Relaxed structures: Fm-3m RbCl(110) on R-3m RbHoSe2(10-14)

4 cells of RbCl(110) on 3 of RbHoSe2(10-14), with [1-10] along [20-2-1]; the film is strained by −0.1% and −4.4% in the plane and +0.9% along its normal. The learned potential PET-MAD placed the film on the substrate, for up to three pairs of terminations. DFT then relaxed up to 6 Å on each side of the interface, with the rest of the substrate held and the rest of the film rigid, and the same atoms of each slab alone.

The interface (32 Cl, 18 Ho, 50 Rb and 36 Se atoms), relaxed in r2SCAN+rVV10:
136
Lattice="0 9.2543 0 -12.5285 0 0 0 0 50.4" pbc="T T F"
Se -12.527 2.468 7.593
Se -8.351 2.468 7.593
Se -4.175 2.468 7.593
Rb -10.435 8.978 7.582
Rb -6.259 8.978 7.582
Rb -2.083 8.978 7.582
Se -8.353 6.285 8.042
Se -4.177 6.285 8.042
Se 0 6.285 8.042
Ho -10.442 4.283 8.08
Ho -6.266 4.283 8.08
Ho -2.09 4.283 8.08
Se -10.441 4.351 10.84
Se -6.265 4.351 10.84
Se -2.089 4.351 10.84
Rb -8.352 1.654 10.909
Rb -4.176 1.654 10.909
Rb 0.001 1.654 10.909
Ho -8.354 6.362 10.926
Ho -4.178 6.362 10.926
Ho -0.002 6.362 10.926
Se -10.442 8.289 11.135
Se -6.266 8.289 11.135
Se -2.089 8.289 11.135
Se -8.352 6.275 13.837
Se -4.176 6.275 13.837
Se 0 6.275 13.837
Rb -10.441 3.6 14.057
Rb -6.264 3.6 14.057
Rb -2.088 3.6 14.057
Ho -10.441 8.228 14.057
Ho -6.264 8.228 14.057
Ho -2.088 8.228 14.057
Se -8.352 0.926 14.277
Se -4.176 0.926 14.277
Se 0 0.926 14.277
Se -10.441 8.159 16.923
Se -6.264 8.159 16.923
Se -2.088 8.159 16.923
Ho -8.352 0.858 17.144
Ho -4.176 0.858 17.144
Ho 0 0.858 17.144
Rb -8.352 5.485 17.144
Rb -4.176 5.485 17.144
Rb 0 5.485 17.144
Se -10.441 2.811 17.364
Se -6.264 2.811 17.364
Se -2.088 2.811 17.364
Se 0.001 0.79 19.973
Se -8.337 0.788 20.05
Se -4.19 0.788 20.05
Ho -10.399 2.712 20.208
Ho -2.128 2.712 20.208
Se -12.527 4.694 20.182
Rb -10.393 7.388 20.204
Rb -2.133 7.388 20.201
Ho -6.264 2.742 20.335
Rb -6.263 7.376 20.443
Se -8.347 4.684 20.524
Se -4.18 4.684 20.523
Ho 0.001 4.79 22.832
Rb -0.002 0.082 23.149
Se -10.569 2.744 23.056
Se -1.958 2.744 23.055
Se -6.263 2.713 23.256
Ho -8.478 4.68 23.391
Ho -4.046 4.681 23.389
Se -10.54 6.585 23.504
Se -1.987 6.586 23.5
Rb -8.475 0.076 23.579
Rb -4.05 0.076 23.581
Se -6.262 6.438 23.853
Cl -9.224 4.164 26.102
Cl -3.292 4.166 26.102
Rb -12.519 3.595 26.277
Rb -12.516 7.99 26.374
Rb -6.258 3.787 26.625
Cl -9.405 8.763 26.624
Cl -3.098 8.765 26.621
Rb -6.252 8.335 26.675
Cl -12.517 1.46 28.678
Cl -12.517 5.904 28.703
Rb -9.388 6.263 28.69
Rb -3.118 6.264 28.689
Rb -9.398 1.723 28.777
Rb -3.107 1.726 28.774
Cl -6.252 1.526 28.861
Cl -6.253 6.114 28.902
Rb -12.516 3.88 31.136
Cl -9.384 3.88 31.136
Rb -6.252 3.88 31.136
Cl -3.12 3.88 31.136
Rb -12.516 8.507 31.136
Cl -9.384 8.507 31.136
Rb -6.252 8.507 31.136
Cl -3.12 8.507 31.136
Cl -12.516 1.567 33.473
Rb -9.384 1.567 33.473
Cl -6.252 1.567 33.473
Rb -3.12 1.567 33.473
Cl -12.516 6.194 33.473
Rb -9.384 6.194 33.473
Cl -6.252 6.194 33.473
Rb -3.12 6.194 33.473
Rb -12.516 3.88 35.81
Cl -9.384 3.88 35.81
Rb -6.252 3.88 35.81
Cl -3.12 3.88 35.81
Rb -12.516 8.507 35.81
Cl -9.384 8.507 35.81
Rb -6.252 8.507 35.81
Cl -3.12 8.507 35.81
Cl -12.516 1.567 38.147
Rb -9.384 1.567 38.147
Cl -6.252 1.567 38.147
Rb -3.12 1.567 38.147
Cl -12.516 6.194 38.147
Rb -9.384 6.194 38.147
Cl -6.252 6.194 38.147
Rb -3.12 6.194 38.147
Rb -12.511 3.883 40.501
Cl -9.377 3.88 40.533
Rb -6.247 3.883 40.501
Cl -3.113 3.88 40.533
Rb -12.511 8.51 40.501
Cl -9.377 8.507 40.533
Rb -6.247 8.51 40.501
Cl -3.113 8.507 40.533
Cl -12.519 1.57 42.763
Rb -9.388 1.564 42.76
Cl -6.254 1.57 42.763
Rb -3.123 1.564 42.76
Cl -12.519 6.197 42.763
Rb -9.388 6.191 42.76
Cl -6.254 6.197 42.763
Rb -3.123 6.191 42.76

The strained slab of Fm-3m RbCl(110) alone (32 Cl and 32 Rb atoms), relaxed in r2SCAN+rVV10:
64
Lattice="0 9.2543 0 -12.5285 0 0 0 0 30.24" pbc="T T F"
Rb -12.487 3.865 7.026
Cl -9.357 3.877 6.999
Rb -6.23 3.881 7.024
Cl -3.091 3.853 6.999
Cl -9.402 8.505 6.999
Rb -6.271 8.519 7.022
Cl -3.141 8.488 6.995
Rb -0.017 8.509 7.022
Cl -12.515 6.19 9.244
Rb -9.378 6.183 9.25
Cl -6.249 6.2 9.243
Rb -3.12 6.174 9.247
Rb -3.118 1.544 9.26
Cl -12.511 1.56 9.255
Rb -9.379 1.554 9.256
Cl -6.245 1.574 9.254
Rb -12.514 3.872 11.619
Cl -9.382 3.872 11.619
Rb -6.25 3.872 11.619
Cl -3.118 3.872 11.619
Rb -12.514 8.499 11.619
Cl -9.382 8.499 11.619
Rb -6.25 8.499 11.619
Cl -3.118 8.499 11.619
Cl -12.514 1.559 13.956
Rb -9.382 1.559 13.956
Cl -6.25 1.559 13.956
Rb -3.118 1.559 13.956
Cl -12.514 6.186 13.956
Rb -9.382 6.186 13.956
Cl -6.25 6.186 13.956
Rb -3.118 6.186 13.956
Rb -12.514 3.872 16.293
Cl -9.382 3.872 16.293
Rb -6.25 3.872 16.293
Cl -3.118 3.872 16.293
Rb -12.514 8.499 16.293
Cl -9.382 8.499 16.293
Rb -6.25 8.499 16.293
Cl -3.118 8.499 16.293
Cl -12.514 1.559 18.63
Rb -9.382 1.559 18.63
Cl -6.25 1.559 18.63
Rb -3.118 1.559 18.63
Cl -12.514 6.186 18.63
Rb -9.382 6.186 18.63
Cl -6.25 6.186 18.63
Rb -3.118 6.186 18.63
Rb -12.509 3.875 20.984
Cl -9.375 3.872 21.015
Rb -6.245 3.875 20.984
Cl -3.111 3.872 21.015
Rb -12.509 8.502 20.984
Cl -9.375 8.499 21.015
Rb -6.245 8.502 20.984
Cl -3.111 8.499 21.015
Cl -12.516 1.562 23.245
Rb -9.385 1.556 23.243
Cl -6.252 1.562 23.245
Rb -3.121 1.556 23.243
Cl -12.516 6.189 23.245
Rb -9.385 6.183 23.243
Cl -6.252 6.189 23.245
Rb -3.121 6.183 23.243
